Crystal record: Ca2HfIr3 (P63/mmc)

The starting structure is a guess, made by putting other elements into another crystal's structure, and relaxing or resizing it with learned potentials.

Method
The geometry is from r2SCAN (our DFT code, 500 eV cutoff) under symmetry constraints. Single-point runs followed with the hybrid HSE06 (our DFT code). Values from PBEsol (our DFT code) and the machine-learned potential PET-OMat-S follow a separate relaxation.

Computing times, on virtual CPUs of a shared AMD EPYC server
Method | k-points | One run
r2SCAN (our DFT code) | 6×6×4 | 64 s on 2 CPUs
r2SCAN (VASP) | 6×6×4 | not given
PBEsol (our DFT code) | 6×6×4 | 48 s on 1 CPU
OFR2 (VASP) | 6×6×4 | not given
rMS-RPBEl (VASP) | 6×6×4 | not given
HSE06 (our DFT code) | 6×6×4 | 50 s on 8 CPUs
PET-OMat-S | n/a | under 1 s on 1 CPU
One run is the wall time to compute the 12-atom cell from scratch, at fixed geometry with those k-points, plus any analysis of its bands, orbitals and charges, which differs between methods.

HSE06 tends to make a metal's bands too wide and its moments too large, so a GGA is often nearer to measurement. The density of states is a broadened average over interpolated bands, and can be 20% or more from the value at the Fermi level itself.

Structure
data_Ca2HfIr3
_symmetry_space_group_name_H-M 'P63/mmc'
_symmetry_Int_Tables_number 194
_cell_length_a 5.709
_cell_length_b 5.709
_cell_length_c 8.159
_cell_angle_alpha 90
_cell_angle_beta 90
_cell_angle_gamma 120
loop_
_atom_site_label
_atom_site_fract_x
_atom_site_fract_y
_atom_site_fract_z
Ca1 0.3333 0.6667 0.0696
Hf1 0 0 0
Ir1 0.3522 0.1761 0.25

Stability
At 0 K, PBEsol finds no imaginary vibration at the zone centre.

Properties
Property | r2SCAN | HSE06 | PBEsol | PET-OMat-S
Formation energy (eV/atom) | −0.669 | n/a | −0.566 | −0.629
Volume per atom (Å³) | 19.19 | n/a | 18.80 | 19.56
Bulk modulus (GPa) | n/a | n/a | 146 | 132
Density of states within 0.4 eV of E_F (states/eV per atom) | 0.61 | 0.50 | 0.66 | n/a
Shear modulus (GPa) | n/a | n/a | 52 | 48
Debye temperature from elasticity (K) | n/a | n/a | 259 | 251
Highest phonon at Γ (cm⁻¹) | n/a | n/a | 255 | 246

It has no band gap in r2SCAN. It has none in HSE06 either.